Relaxed structures from a DFT study of P at the coincidence interface of Ru(0001) with O-terminated α-quartz SiO2(0001)

They can include metastable forms and reference structures, such as a clean host or a free molecule. Learned potentials proposed many of the starting structures, and made any amorphous part.

A slab (O48PRu91Si20), relaxed in r2SCAN with the first 25 atoms held:
160
Lattice="9.4652 2.342 0 -6.7608 7.0261 0 0 0 37.14" pbc="T T F"
Si 2.09 1.326 15.209
Si 6.592 3.058 15.228
Si 3.557 6.033 15.206
Si -1.089 5.077 15.303
O 6.552 4.449 16.041
O 3.452 4.636 15.992
O 1.813 2.608 16.143
O -4.709 7.048 16.205
O 6.249 1.89 16.342
O -1.665 6.231 16.326
O 3.222 7.204 16.305
O -0.812 3.856 16.372
Ru -3.401 7.061 17.901
Ru -0.624 2.4 18.028
Ru 2.076 2.408 18.04
Ru 4.856 2.367 17.996
Ru -1.95 4.682 17.99
Ru 0.694 4.678 18.018
Ru 3.458 4.68 17.973
Ru 6.185 4.686 17.969
Ru 2.101 7.044 17.993
Ru -5.979 7.071 17.987
Ru -0.599 7.055 17.959
Ru 4.692 7.06 17.988
Ru 7.449 2.318 18.052
O -1.032 1.627 6.485
O 0.585 6.061 6.549
O 3.569 2.677 6.59
O -4.167 4.88 6.561
O -4.77 6.005 7.547
O 0.008 7.237 7.488
O -1.492 2.719 7.579
O 3.092 3.805 7.636
Si -0.615 1.426 8.035
Si 4.041 2.582 8.135
Si -3.835 4.814 8.141
Si 0.908 6.049 8.133
O 0.885 1.572 8.544
O 5.551 2.847 8.57
O -2.408 5.196 8.737
O 2.353 6.386 8.719
O 8.143 2.681 8.986
O 0.195 5.015 9.148
O 4.94 6.067 9.118
O 3.418 1.506 9.162
Si 6.689 2.545 9.668
Si 1.92 1.339 9.754
Si -1.267 4.869 9.822
Si 3.474 5.973 9.798
O -0.193 8.077 10.266
O -1.427 3.367 10.394
O 3.216 4.482 10.371
O -4.97 6.911 10.439
O 1.648 2.451 10.9
O 6.559 3.595 10.895
O -1.411 5.907 11.06
O 3.398 6.972 11.063
Si 2.364 3.744 11.54
Si -2.195 2.541 11.557
Si -0.807 7.319 11.557
Si -5.543 6.025 11.671
O 1.25 4.707 12.202
O -1.978 8.198 12.218
O 6.142 5.791 12.261
O 2.642 9.069 12.363
O -1.114 2.097 12.667
O 3.361 3.315 12.721
O -4.347 5.786 12.747
O 0.36 7.095 12.657
Si 1.145 5.86 13.335
Si -0.417 0.861 13.43
Si 4.317 2.203 13.367
Si -3.562 4.539 13.43
O 2.599 6.24 13.906
O 0.984 1.331 14.049
O 5.571 2.992 13.992
O -2.132 4.923 14.085
O 3.551 1.377 14.518
O 8.066 2.717 14.62
O 0.333 5.393 14.649
O 5.038 6.291 14.639
Ru -0.609 0.801 20.036
Ru 2.096 0.802 20.028
Ru -1.984 3.145 20.042
Ru 3.449 3.147 20.04
Ru -3.328 5.504 20.005
Ru -0.628 5.506 20.026
Ru 2.085 5.486 20.018
Ru 4.794 5.491 20.019
Ru -1.966 7.826 20.019
Ru 3.42 7.838 20.049
Ru 0.735 3.143 20.063
Ru 6.14 3.169 20.055
Ru 0.733 7.831 20.069
Ru -0.622 2.368 22.185
Ru 2.094 2.371 22.18
Ru 4.784 2.37 22.177
Ru 7.498 2.38 22.185
Ru -1.983 4.717 22.159
Ru 0.739 4.718 22.164
Ru 3.439 4.714 22.183
Ru 6.131 4.724 22.172
Ru 2.085 7.047 22.173
Ru -6.027 7.063 22.178
Ru -3.319 7.056 22.16
Ru -0.622 7.059 22.171
Ru 4.789 7.054 22.168
Ru -0.615 0.81 24.319
Ru 2.088 0.807 24.327
Ru -1.97 3.153 24.316
Ru 0.732 3.154 24.325
Ru 3.439 3.155 24.312
Ru 6.142 3.154 24.328
Ru -3.326 5.497 24.312
Ru -0.62 5.495 24.309
Ru 2.085 5.495 24.324
Ru 4.788 5.499 24.322
Ru -1.971 7.835 24.324
Ru 0.733 7.839 24.319
Ru 3.436 7.836 24.322
Ru -1.97 4.716 26.441
Ru 0.732 4.716 26.437
Ru 6.143 4.717 26.437
Ru -3.322 7.056 26.439
Ru -0.618 2.375 26.457
Ru 2.089 2.374 26.455
Ru 4.788 2.375 26.454
Ru 7.494 2.374 26.461
Ru 3.438 4.711 26.459
Ru -6.025 7.057 26.46
Ru -0.62 7.057 26.453
Ru 2.086 7.056 26.456
Ru 4.79 7.057 26.454
Ru -0.614 0.811 28.585
Ru 2.094 0.814 28.596
Ru -1.969 3.159 28.59
Ru 0.736 3.154 28.59
Ru 3.439 3.152 28.57
Ru 6.137 3.159 28.596
Ru -3.318 5.492 28.591
Ru -0.623 5.494 28.589
Ru 2.084 5.489 28.595
Ru 4.792 5.496 28.589
Ru -1.969 7.838 28.592
Ru 0.734 7.841 28.586
Ru 3.436 7.835 28.588
Ru -0.615 2.361 30.639
Ru 7.483 2.384 30.639
Ru -1.971 4.717 30.634
Ru 0.699 4.726 30.632
Ru 6.172 4.739 30.632
Ru -3.316 7.02 30.631
Ru 2.085 7.042 30.638
Ru -6.011 7.064 30.639
Ru -0.608 7.068 30.638
Ru 4.778 7.061 30.64
Ru 1.98 2.314 30.702
Ru 4.898 2.312 30.702
Ru 3.439 4.838 30.701
P 3.44 3.156 32.247

A slab (O48PRu91Si20), relaxed in r2SCAN with the first 25 atoms held:
160
Lattice="9.4652 2.342 0 -6.7608 7.0261 0 0 0 37.14" pbc="T T F"
Si 2.09 1.326 15.209
Si 6.592 3.058 15.228
Si 3.557 6.033 15.206
Si -1.089 5.077 15.303
O 6.552 4.449 16.041
O 3.452 4.636 15.992
O 1.813 2.608 16.143
O -4.709 7.048 16.205
O 6.249 1.89 16.342
O -1.665 6.231 16.326
O 3.222 7.204 16.305
O -0.812 3.856 16.372
Ru -3.401 7.061 17.901
Ru -0.624 2.4 18.028
Ru 2.076 2.408 18.04
Ru 4.856 2.367 17.996
Ru -1.95 4.682 17.99
Ru 0.694 4.678 18.018
Ru 3.458 4.68 17.973
Ru 6.185 4.686 17.969
Ru 2.101 7.044 17.993
Ru -5.979 7.071 17.987
Ru -0.599 7.055 17.959
Ru 4.692 7.06 17.988
Ru 7.449 2.318 18.052
O -0.901 1.538 6.496
P 3.19 4.126 6.533
O 3.457 2.482 6.649
O -4.195 4.794 6.666
O 1.703 4.413 7.028
O 0.229 6.728 7.188
O -1.41 2.629 7.546
O -4.678 6.041 7.512
O 3.998 4.263 7.982
Si 1.101 5.683 7.96
Si -0.484 1.386 8.057
Si 4.23 2.623 8.111
Si -3.762 4.894 8.235
O 5.796 2.445 8.376
O 1.009 1.615 8.549
O -2.288 5.264 8.693
O 2.41 6.342 8.697
O 8.322 2.642 9.034
O 0.293 4.918 9.18
O 3.494 1.739 9.252
O 5.033 6.285 9.335
Si 6.826 2.443 9.613
Si 2.003 1.443 9.807
Si -1.174 4.894 9.813
Si 3.495 6.024 9.825
O -1.451 3.405 10.385
O -0.019 8.067 10.385
O 3.277 4.581 10.532
O -4.87 7.003 10.481
O 6.536 3.621 10.709
O 1.641 2.534 10.941
O 3.329 7.081 11.046
O -1.355 5.931 11.056
Si -2.235 2.523 11.481
Si 2.365 3.81 11.609
Si -0.777 7.336 11.594
Si -5.504 6.072 11.66
O 4.775 1.207 12.187
O 1.217 4.743 12.259
O 6.113 5.729 12.269
O 2.697 9.1 12.392
O -1.168 2.05 12.604
O -4.31 5.768 12.731
O 3.312 3.32 12.815
O 0.293 7.124 12.794
Si -0.422 0.888 13.423
Si 4.304 2.195 13.37
Si -3.555 4.507 13.414
Si 1.13 5.888 13.389
O 2.598 6.263 13.922
O 5.562 2.977 14.005
O 0.959 1.392 14.074
O -2.116 4.889 14.08
O 3.554 1.342 14.522
O 8.072 2.741 14.629
O 5.042 6.296 14.648
O 0.361 5.395 14.724
Ru -0.61 0.801 20.037
Ru 2.095 0.801 20.029
Ru -1.986 3.145 20.042
Ru 3.448 3.147 20.047
Ru -3.328 5.505 20.006
Ru -0.628 5.506 20.025
Ru 2.084 5.487 20.019
Ru 4.794 5.493 20.02
Ru -1.967 7.826 20.02
Ru 3.419 7.838 20.048
Ru 0.734 3.144 20.063
Ru 6.14 3.169 20.056
Ru 0.732 7.831 20.07
Ru -0.624 2.371 22.184
Ru 2.091 2.371 22.174
Ru 4.784 2.37 22.171
Ru 7.498 2.381 22.186
Ru -1.985 4.718 22.159
Ru 0.738 4.719 22.169
Ru 3.438 4.716 22.176
Ru 6.129 4.725 22.176
Ru 2.083 7.048 22.174
Ru -6.029 7.063 22.179
Ru -3.32 7.058 22.165
Ru -0.624 7.057 22.17
Ru 4.79 7.055 22.167
Ru -0.618 0.813 24.32
Ru 2.087 0.81 24.323
Ru -1.971 3.155 24.32
Ru 0.731 3.155 24.322
Ru 3.437 3.156 24.319
Ru 6.139 3.154 24.325
Ru -3.326 5.498 24.316
Ru -0.622 5.495 24.313
Ru 2.084 5.495 24.321
Ru 4.787 5.499 24.319
Ru -1.973 7.837 24.321
Ru 0.731 7.838 24.32
Ru 3.437 7.836 24.323
Ru -0.621 2.375 26.456
Ru 2.084 2.375 26.454
Ru 4.789 2.374 26.454
Ru 7.493 2.373 26.457
Ru -1.972 4.717 26.451
Ru 0.73 4.716 26.451
Ru 3.437 4.716 26.457
Ru 6.141 4.717 26.451
Ru -6.028 7.059 26.455
Ru -3.324 7.058 26.453
Ru -0.62 7.057 26.451
Ru 2.085 7.059 26.452
Ru 4.788 7.059 26.453
Ru -0.619 0.812 28.59
Ru 2.085 0.813 28.59
Ru -1.972 3.155 28.59
Ru 0.733 3.155 28.591
Ru 3.437 3.154 28.59
Ru 6.141 3.156 28.591
Ru -3.323 5.497 28.591
Ru -0.62 5.497 28.59
Ru 2.084 5.498 28.589
Ru 4.79 5.497 28.589
Ru -1.971 7.838 28.591
Ru 0.733 7.839 28.59
Ru 3.437 7.839 28.591
Ru -0.621 2.376 30.637
Ru 2.084 2.377 30.638
Ru 4.789 2.376 30.637
Ru 7.494 2.375 30.638
Ru -1.971 4.719 30.637
Ru 0.733 4.714 30.637
Ru 3.437 4.718 30.639
Ru 6.141 4.716 30.637
Ru -6.029 7.06 30.638
Ru -3.323 7.059 30.637
Ru -0.621 7.06 30.637
Ru 2.087 7.06 30.637
Ru 4.787 7.059 30.638

A slab (O48Ru91Si20), relaxed in r2SCAN with the first 25 atoms held:
159
Lattice="9.4652 2.342 0 -6.7608 7.0261 0 0 0 37.14" pbc="T T F"
Si 2.09 1.326 15.209
Si 6.592 3.058 15.228
Si 3.557 6.033 15.206
Si -1.089 5.077 15.303
O 6.552 4.449 16.041
O 3.452 4.636 15.992
O 1.813 2.608 16.143
O -4.709 7.048 16.205
O 6.249 1.89 16.342
O -1.665 6.231 16.326
O 3.222 7.204 16.305
O -0.812 3.856 16.372
Ru -3.401 7.061 17.901
Ru -0.624 2.4 18.028
Ru 2.076 2.408 18.04
Ru 4.856 2.367 17.996
Ru -1.95 4.682 17.99
Ru 0.694 4.678 18.018
Ru 3.458 4.68 17.973
Ru 6.185 4.686 17.969
Ru 2.101 7.044 17.993
Ru -5.979 7.071 17.987
Ru -0.599 7.055 17.959
Ru 4.692 7.06 17.988
Ru 7.449 2.318 18.052
O -1.027 1.583 6.508
O 4.095 1.624 6.512
O -4.096 4.692 6.575
O 0.625 5.929 6.702
O -4.665 5.874 7.407
O -1.417 2.687 7.567
O 2.063 3.871 7.707
O 3.457 3.935 7.762
Si 4.151 2.363 7.885
Si 1.295 5.387 8
Si -0.596 1.359 8.061
Si -3.726 4.76 8.163
O 0.908 1.447 8.541
O 5.585 2.829 8.496
O -2.303 5.207 8.699
O 2.433 6.299 8.728
O 8.135 2.658 9.021
O 3.433 1.594 9.144
O 0.28 4.94 9.211
O 5.039 6.108 9.213
Si 6.648 2.541 9.649
Si 1.971 1.369 9.749
Si -1.19 4.854 9.822
Si 3.539 5.978 9.841
O -0.24 8.085 10.265
O -1.453 3.358 10.388
O 3.302 4.525 10.507
O -4.876 6.96 10.491
O 1.635 2.502 10.86
O 6.521 3.597 10.88
O -1.381 5.88 11.067
O 3.425 7.03 11.061
Si -2.225 2.535 11.542
Si 2.371 3.748 11.567
Si -0.805 7.307 11.551
Si -5.505 6.064 11.68
O 1.242 4.69 12.243
O -1.984 8.155 12.25
O 6.122 5.783 12.275
O 2.668 9.094 12.37
O -1.145 2.094 12.665
O 0.369 7.104 12.657
O 3.308 3.252 12.777
O -4.338 5.801 12.79
Si 1.144 5.868 13.34
Si -0.421 0.877 13.426
Si 4.312 2.168 13.383
Si -3.564 4.535 13.437
O 2.601 6.244 13.914
O 5.56 2.98 14.005
O 0.973 1.359 14.065
O -2.128 4.905 14.094
O 3.566 1.35 14.559
O 8.071 2.727 14.63
O 0.336 5.423 14.674
O 5.045 6.292 14.663
Ru -0.61 0.801 20.037
Ru 2.095 0.801 20.029
Ru -1.986 3.145 20.042
Ru 3.448 3.147 20.047
Ru -3.328 5.505 20.006
Ru -0.628 5.506 20.025
Ru 2.084 5.487 20.019
Ru 4.794 5.493 20.02
Ru -1.967 7.826 20.02
Ru 3.419 7.838 20.048
Ru 0.734 3.144 20.063
Ru 6.14 3.169 20.056
Ru 0.732 7.832 20.07
Ru -0.624 2.371 22.185
Ru 2.091 2.371 22.174
Ru 4.784 2.37 22.171
Ru 7.498 2.381 22.186
Ru -1.985 4.718 22.159
Ru 0.738 4.719 22.169
Ru 3.438 4.716 22.176
Ru 6.129 4.725 22.176
Ru 2.083 7.048 22.174
Ru -6.029 7.064 22.179
Ru -3.32 7.058 22.165
Ru -0.624 7.057 22.17
Ru 4.79 7.055 22.167
Ru -0.618 0.813 24.32
Ru 2.087 0.81 24.323
Ru -1.971 3.155 24.32
Ru 0.731 3.155 24.322
Ru 3.437 3.156 24.319
Ru 6.139 3.154 24.325
Ru -3.326 5.498 24.317
Ru -0.622 5.495 24.313
Ru 2.084 5.495 24.321
Ru 4.787 5.499 24.319
Ru -1.973 7.837 24.321
Ru 0.731 7.838 24.32
Ru 3.437 7.837 24.323
Ru -0.621 2.375 26.457
Ru 2.084 2.375 26.454
Ru 4.789 2.374 26.454
Ru 7.493 2.373 26.457
Ru -1.972 4.717 26.451
Ru 0.73 4.716 26.452
Ru 3.437 4.716 26.457
Ru 6.141 4.717 26.451
Ru -6.028 7.059 26.455
Ru -3.324 7.057 26.453
Ru -0.62 7.057 26.451
Ru 2.085 7.059 26.452
Ru 4.788 7.059 26.453
Ru -0.619 0.812 28.59
Ru 2.085 0.813 28.59
Ru -1.972 3.155 28.59
Ru 0.734 3.155 28.591
Ru 3.437 3.154 28.59
Ru 6.141 3.156 28.591
Ru -3.323 5.497 28.591
Ru -0.62 5.497 28.59
Ru 2.084 5.498 28.589
Ru 4.79 5.497 28.589
Ru -1.971 7.838 28.591
Ru 0.733 7.839 28.59
Ru 3.437 7.839 28.592
Ru -0.621 2.376 30.637
Ru 2.084 2.377 30.638
Ru 4.789 2.376 30.637
Ru 7.494 2.375 30.638
Ru -1.971 4.719 30.637
Ru 0.733 4.715 30.637
Ru 3.437 4.718 30.639
Ru 6.141 4.716 30.637
Ru -6.029 7.06 30.638
Ru -3.323 7.059 30.637
Ru -0.621 7.06 30.637
Ru 2.088 7.06 30.637
Ru 4.787 7.059 30.638

A slab (O48PRu91Si20), relaxed in r2SCAN with the first 25 atoms held:
160
Lattice="9.4652 2.342 0 -6.7608 7.0261 0 0 0 37.14" pbc="T T F"
Si 2.09 1.326 15.209
Si 6.592 3.058 15.228
Si 3.557 6.033 15.206
Si -1.089 5.077 15.303
O 6.552 4.449 16.041
O 3.452 4.636 15.992
O 1.813 2.608 16.143
O -4.709 7.048 16.205
O 6.249 1.89 16.342
O -1.665 6.231 16.326
O 3.222 7.204 16.305
O -0.812 3.856 16.372
Ru -3.401 7.061 17.901
Ru -0.624 2.4 18.028
Ru 2.076 2.408 18.04
Ru 4.856 2.367 17.996
Ru -1.95 4.682 17.99
Ru 0.694 4.678 18.018
Ru 3.458 4.68 17.973
Ru 6.185 4.686 17.969
Ru 2.101 7.044 17.993
Ru -5.979 7.071 17.987
Ru -0.599 7.055 17.959
Ru 4.692 7.06 17.988
Ru 7.449 2.318 18.052
O 4.187 1.901 6.468
O -2.657 7.489 6.507
O -0.557 2.27 6.611
O -2.515 3.92 7.016
O -0.101 4.779 7.091
P -1.061 3.592 7.307
O -4.347 5.985 7.305
Si 4.886 1.271 7.873
O -0.561 7.247 7.879
Si -3.702 4.768 8.012
Si -0.241 1.547 8.142
Si 0.36 5.994 8.223
O 1.96 6.213 8.298
O 1.29 1.366 8.439
O 5.699 2.618 8.404
O 4.639 6.018 8.501
O 8.299 2.714 8.673
O -0.86 2.998 8.749
O 3.811 1.106 9.109
O -2.711 5.067 9.278
Si 3.247 6.051 9.328
Si 6.866 2.651 9.49
O -0.057 5.321 9.613
Si 2.324 1.213 9.7
O 3.107 4.684 10.176
Si -1.504 5.13 10.326
O 6.703 3.967 10.42
O 0.151 8.341 10.411
O 3.265 7.207 10.466
O -4.772 6.985 10.635
O 1.975 2.479 10.664
O -1.454 3.828 11.239
O -1.627 6.426 11.255
Si 2.411 3.857 11.374
Si -5.405 5.805 11.514
Si -2.078 2.417 11.647
Si -0.642 7.635 11.636
O 1.233 4.708 12.118
O -0.877 1.522 12.214
O 5.107 1.68 12.233
O -4.172 5.094 12.295
O 3.384 3.524 12.618
O 2.998 8.649 12.631
O 0.463 7.143 12.704
O 6.319 5.106 12.804
Si 1.161 5.817 13.303
Si -0.323 0.567 13.379
Si 4.267 2.419 13.366
Si -3.475 4.211 13.457
O 2.629 6.129 13.883
O -2.119 4.847 14.085
O 0.855 1.296 14.174
O 3.424 1.391 14.297
O 5.319 3.155 14.289
O 7.937 2.625 14.437
O 0.325 5.38 14.619
O 5.035 6.395 14.722
Ru -0.61 0.801 20.036
Ru 2.095 0.8 20.029
Ru -1.986 3.145 20.041
Ru 3.447 3.147 20.047
Ru -3.328 5.505 20.005
Ru -0.629 5.506 20.025
Ru 2.084 5.487 20.019
Ru 4.793 5.493 20.021
Ru -1.967 7.826 20.02
Ru 3.419 7.838 20.048
Ru 0.734 3.143 20.063
Ru 6.139 3.17 20.057
Ru 0.732 7.831 20.07
Ru -0.624 2.371 22.184
Ru 2.091 2.371 22.174
Ru 4.784 2.37 22.171
Ru 7.498 2.381 22.186
Ru -1.985 4.718 22.159
Ru 0.738 4.718 22.168
Ru 3.438 4.716 22.176
Ru 6.129 4.725 22.176
Ru 2.083 7.048 22.174
Ru -6.029 7.063 22.179
Ru -3.32 7.057 22.165
Ru -0.624 7.057 22.17
Ru 4.79 7.055 22.168
Ru -0.618 0.813 24.32
Ru 2.087 0.81 24.324
Ru -1.972 3.155 24.32
Ru 0.731 3.155 24.322
Ru 3.437 3.156 24.319
Ru 6.139 3.154 24.325
Ru -3.327 5.498 24.317
Ru -0.623 5.495 24.313
Ru 2.084 5.495 24.321
Ru 4.786 5.499 24.319
Ru -1.973 7.837 24.321
Ru 0.731 7.838 24.319
Ru 3.436 7.837 24.323
Ru -0.621 2.375 26.457
Ru 2.084 2.375 26.454
Ru 4.789 2.374 26.454
Ru 7.492 2.373 26.457
Ru -1.972 4.717 26.451
Ru 0.73 4.716 26.451
Ru 3.437 4.716 26.457
Ru 6.14 4.717 26.451
Ru -6.028 7.059 26.455
Ru -3.324 7.057 26.453
Ru -0.62 7.057 26.451
Ru 2.085 7.059 26.451
Ru 4.788 7.059 26.453
Ru -0.62 0.812 28.59
Ru 2.085 0.813 28.59
Ru -1.973 3.155 28.59
Ru 0.733 3.155 28.591
Ru 3.436 3.154 28.59
Ru 6.141 3.156 28.591
Ru -3.324 5.497 28.591
Ru -0.621 5.497 28.59
Ru 2.084 5.497 28.589
Ru 4.789 5.497 28.589
Ru -1.971 7.838 28.591
Ru 0.732 7.839 28.59
Ru 3.437 7.839 28.591
Ru -0.621 2.376 30.637
Ru 2.084 2.377 30.638
Ru 4.789 2.376 30.637
Ru 7.493 2.375 30.638
Ru -1.971 4.719 30.637
Ru 0.732 4.714 30.637
Ru 3.436 4.718 30.639
Ru 6.141 4.715 30.637
Ru -6.029 7.06 30.638
Ru -3.324 7.059 30.637
Ru -0.622 7.06 30.637
Ru 2.087 7.06 30.637
Ru 4.787 7.059 30.638

A slab (O48Ru91Si20), relaxed in r2SCAN with the first 25 atoms held:
159
Lattice="9.4652 2.342 0 -6.7608 7.0261 0 0 0 37.14" pbc="T T F"
Si 2.09 1.326 15.209
Si 6.592 3.058 15.228
Si 3.557 6.033 15.206
Si -1.089 5.077 15.303
O 6.552 4.449 16.041
O 3.452 4.636 15.992
O 1.813 2.608 16.143
O -4.709 7.048 16.205
O 6.249 1.89 16.342
O -1.665 6.231 16.326
O 3.222 7.204 16.305
O -0.812 3.856 16.372
Ru -3.401 7.061 17.901
Ru -0.624 2.4 18.028
Ru 2.076 2.408 18.04
Ru 4.856 2.367 17.996
Ru -1.95 4.682 17.99
Ru 0.694 4.678 18.018
Ru 3.458 4.68 17.973
Ru 6.185 4.686 17.969
Ru 2.101 7.044 17.993
Ru -5.979 7.071 17.987
Ru -0.599 7.055 17.959
Ru 4.692 7.06 17.988
Ru 7.449 2.318 18.052
O -0.205 1.322 6.292
O -2.727 6.279 6.494
O 0.898 5.468 6.571
O -2.758 7.702 6.722
O -0.371 2.649 7.003
O -3.898 5.712 7.056
O -2.842 3.053 7.333
Si -0.178 1.293 7.935
Si -3.565 4.292 7.989
Si 0.51 5.84 8.051
Si -1.911 7.982 8.147
O -0.717 6.929 8.202
O 5.529 2.427 8.345
O 4.381 6.296 8.444
O 1.201 1.088 8.686
O 8.12 2.924 8.727
O 1.777 6.428 8.908
O -0.085 4.6 8.958
O -2.756 4.903 9.272
O -3.02 7.912 9.338
Si 6.688 2.685 9.449
Si 3.235 6.344 9.566
Si 2.282 1.316 9.872
Si -1.314 4.781 9.983
O 2.145 2.855 10.319
O 6.41 3.934 10.442
O 0.053 8.424 10.429
O 3.457 7.66 10.479
O 3.363 5.103 10.608
O -1.277 3.477 10.926
O -1.129 6.069 10.933
O -4.818 7.491 11.195
Si 2.555 3.966 11.405
Si -0.592 7.446 11.531
Si -2.159 2.319 11.576
Si -5.336 6.06 11.72
O 1.281 4.615 12.196
O -1.098 1.326 12.275
O -1.831 8.171 12.26
O -4.076 5.302 12.385
O 3.46 3.299 12.56
O 0.539 7.11 12.646
O 6.312 5.236 12.705
O 3.02 8.61 12.883
Si 4.333 2.192 13.31
Si 1.176 5.789 13.308
Si -0.34 0.582 13.478
Si -3.467 4.276 13.455
O 2.649 6.079 13.884
O 0.894 1.402 14.122
O 5.524 2.974 14.054
O -2.091 4.842 14.088
O 3.496 1.373 14.431
O 0.328 5.419 14.643
O 8.064 2.674 14.676
O 5.042 6.388 14.716
Ru -0.61 0.801 20.037
Ru 2.095 0.801 20.029
Ru -1.986 3.145 20.042
Ru 3.447 3.148 20.048
Ru -3.329 5.505 20.006
Ru -0.629 5.506 20.025
Ru 2.084 5.487 20.02
Ru 4.794 5.493 20.021
Ru -1.967 7.826 20.02
Ru 3.419 7.838 20.048
Ru 0.734 3.144 20.063
Ru 6.14 3.169 20.056
Ru 0.732 7.832 20.07
Ru -0.624 2.371 22.185
Ru 2.091 2.371 22.174
Ru 4.784 2.37 22.171
Ru 7.498 2.381 22.186
Ru -1.985 4.718 22.159
Ru 0.738 4.719 22.169
Ru 3.438 4.716 22.176
Ru 6.129 4.725 22.177
Ru 2.083 7.048 22.174
Ru -6.029 7.063 22.179
Ru -3.32 7.057 22.165
Ru -0.624 7.057 22.17
Ru 4.79 7.055 22.168
Ru -0.618 0.813 24.32
Ru 2.087 0.81 24.324
Ru -1.971 3.155 24.32
Ru 0.731 3.155 24.323
Ru 3.437 3.156 24.32
Ru 6.139 3.154 24.325
Ru -3.326 5.498 24.317
Ru -0.623 5.495 24.314
Ru 2.084 5.495 24.321
Ru 4.787 5.499 24.32
Ru -1.973 7.837 24.321
Ru 0.731 7.838 24.32
Ru 3.436 7.837 24.323
Ru -0.621 2.375 26.457
Ru 2.084 2.375 26.454
Ru 4.789 2.374 26.454
Ru 7.492 2.373 26.457
Ru -1.972 4.717 26.451
Ru 0.73 4.716 26.452
Ru 3.437 4.716 26.457
Ru 6.14 4.717 26.451
Ru -6.028 7.059 26.456
Ru -3.324 7.058 26.453
Ru -0.62 7.057 26.451
Ru 2.085 7.059 26.452
Ru 4.788 7.059 26.453
Ru -0.62 0.812 28.59
Ru 2.085 0.814 28.59
Ru -1.972 3.155 28.59
Ru 0.733 3.155 28.591
Ru 3.436 3.154 28.59
Ru 6.141 3.156 28.591
Ru -3.323 5.497 28.592
Ru -0.62 5.497 28.59
Ru 2.084 5.498 28.589
Ru 4.79 5.497 28.589
Ru -1.971 7.838 28.592
Ru 0.733 7.839 28.59
Ru 3.437 7.839 28.592
Ru -0.621 2.376 30.638
Ru 2.084 2.377 30.639
Ru 4.789 2.376 30.637
Ru 7.493 2.376 30.638
Ru -1.971 4.719 30.637
Ru 0.733 4.714 30.637
Ru 3.436 4.718 30.639
Ru 6.141 4.716 30.638
Ru -6.029 7.06 30.638
Ru -3.324 7.059 30.637
Ru -0.621 7.06 30.637
Ru 2.087 7.06 30.637
Ru 4.787 7.059 30.638
